Relaxed crystal structures

Cs2Cd3TeS3 (Pna21), relaxed in r2SCAN+rVV10:
{"group": "Pna2_1", "cell": {"a": 14.608, "b": 12.066, "c": 6.385}, "sites": [["Cs", "4a", 0.002, 0.8569, 0.23], ["Cs", "4a", -0.0116, 0.3797, 0.2608], ["Cd", "4a", 0.2578, 0.2499, -0.0195], ["Cd", "4a", 0.2515, 0.959, -0.0064], ["Cd", "4a", 0.2548, 0.0228, 0.5101], ["Te", "4a", 0.1381, 0.1217, 0.2259], ["S", "4a", 0.1504, 0.3808, 0.7789], ["S", "4a", 0.1435, 0.6078, 0.2857], ["S", "4a", 0.1481, 0.8815, 0.7142]]}

Cs4MgCd5Te2S6 (P21), relaxed in r2SCAN+rVV10:
{"group": "P2_1", "cell": {"a": 12.076, "b": 6.34, "c": 14.613, "beta": 90.06}, "sites": [["Cs", "2a", 0.8551, 0.23, 0.0034], ["Cs", "2a", 0.3539, 0.7279, 0.4967], ["Cs", "2a", 0.3789, 0.2618, 0.9885], ["Cs", "2a", 0.8794, 0.761, 0.5111], ["Cd", "2a", 0.2501, 0.9818, 0.256], ["Cd", "2a", 0.7518, 0.4802, 0.2437], ["Mg", "2a", 0.968, 0.99, 0.2533], ["Cd", "2a", 0.4592, 0.4926, 0.2484], ["Cd", "2a", 0.0207, 0.5067, 0.2535], ["Cd", "2a", 0.524, 0.0089, 0.2456], ["Te", "2a", 0.1198, 0.2235, 0.1366], ["Te", "2a", 0.6205, 0.7223, 0.3635], ["S", "2a", 0.3814, 0.7791, 0.1498], ["S", "2a", 0.8834, 0.2642, 0.3461], ["S", "2a", 0.6085, 0.2865, 0.1441], ["S", "2a", 0.1037, 0.7913, 0.3534], ["S", "2a", 0.8817, 0.7278, 0.1538], ["S", "2a", 0.3808, 0.2127, 0.3518]]}

Mg2Cd2TeS3 (Pmn21), relaxed in r2SCAN+rVV10:
{"group": "Pmn2_1", "cell": {"a": 8.427, "b": 7.248, "c": 6.804}, "sites": [["Cd", "2a", 0, 0.8425, 0.968], ["Cd", "2a", 0, 0.1997, 0.5086], ["Mg", "4b", 0.2689, 0.6526, 0.5118], ["Te", "2a", 0, 0.8331, 0.3813], ["S", "2a", 0, 0.1855, 0.8834], ["S", "4b", 0.2528, 0.3438, 0.3702]]}

Cs8Mg3Cd9Te4S12 (Pc), relaxed in r2SCAN+rVV10:
{"group": "Pc", "cell": {"a": 12.645, "b": 12.075, "c": 14.61, "beta": 90.15}, "sites": [["Cs", "2a", 0.115, 0.6057, 0.003], ["Cs", "2a", 0.6141, 0.6003, 0.005], ["Cs", "2a", 0.3631, 0.1043, 0.4947], ["Cs", "2a", 0.8634, 0.1021, 0.4972], ["Cs", "2a", 0.13, 0.1303, 0.9915], ["Cs", "2a", 0.6316, 0.1291, 0.9887], ["Cs", "2a", 0.3775, 0.6286, 0.5128], ["Cs", "2a", 0.8816, 0.6273, 0.5119], ["Cd", "2a", 0.4934, 0.0002, 0.2548], ["Cd", "2a", 0.9876, 0.0009, 0.2562], ["Cd", "2a", 0.2389, 0.5023, 0.2443], ["Cd", "2a", 0.7413, 0.5017, 0.2459], ["Mg", "2a", 0.4939, 0.7177, 0.253], ["Mg", "2a", 0.9947, 0.7181, 0.2545], ["Cd", "2a", 0.2454, 0.2093, 0.2487], ["Mg", "2a", 0.7451, 0.2182, 0.247], ["Cd", "2a", 0.2528, 0.7721, 0.2542], ["Cd", "2a", 0.7524, 0.7707, 0.2531], ["Cd", "2a", 0.0019, 0.2732, 0.2471], ["Cd", "2a", 0.5048, 0.2721, 0.2466], ["Te", "2a", 0.1099, 0.8707, 0.1374], ["Te", "2a", 0.6101, 0.867, 0.1343], ["Te", "2a", 0.3619, 0.3707, 0.3631], ["Te", "2a", 0.8593, 0.3682, 0.366], ["S", "2a", 0.3884, 0.1313, 0.1495], ["S", "2a", 0.8821, 0.1339, 0.1541], ["S", "2a", 0.1326, 0.634, 0.3474], ["S", "2a", 0.6313, 0.6331, 0.346], ["S", "2a", 0.1405, 0.3589, 0.1455], ["S", "2a", 0.6472, 0.3544, 0.1469], ["S", "2a", 0.3966, 0.8547, 0.353], ["S", "2a", 0.8946, 0.853, 0.354], ["S", "2a", 0.3617, 0.6321, 0.1535], ["S", "2a", 0.8639, 0.6308, 0.1547], ["S", "2a", 0.1059, 0.13, 0.3522], ["S", "2a", 0.6138, 0.131, 0.3461]]}

Cs4MgCd5Te8 (I222), relaxed in r2SCAN+rVV10:
{"group": "I222", "cell": {"a": 6.703, "b": 13.067, "c": 15.531}, "sites": [["Cs", "8k", 0.2293, 0.1236, 0.747], ["Mg", "2b", 0.5, 0, 0], ["Cd", "2d", 0, 0.5, 0], ["Cd", "4g", 0, 0.2253, 0], ["Cd", "4h", 0.5, 0.7312, 0], ["Te", "8k", 0.2265, 0.3687, 0.8913], ["Te", "8k", 0.2247, 0.3739, 0.6086]]}

Cs2Cd3Te4 (Ibam), relaxed in HSEsol:
{"group": "Ibam", "cell": {"a": 6.721, "b": 13.119, "c": 15.361}, "sites": [["Cs", "8j", 0.2312, 0.1223, 0], ["Cd", "4b", 0.5, 0, 0.25], ["Cd", "8g", 0, 0.2276, 0.25], ["Te", "16k", 0.2237, 0.3686, 0.1416]]}
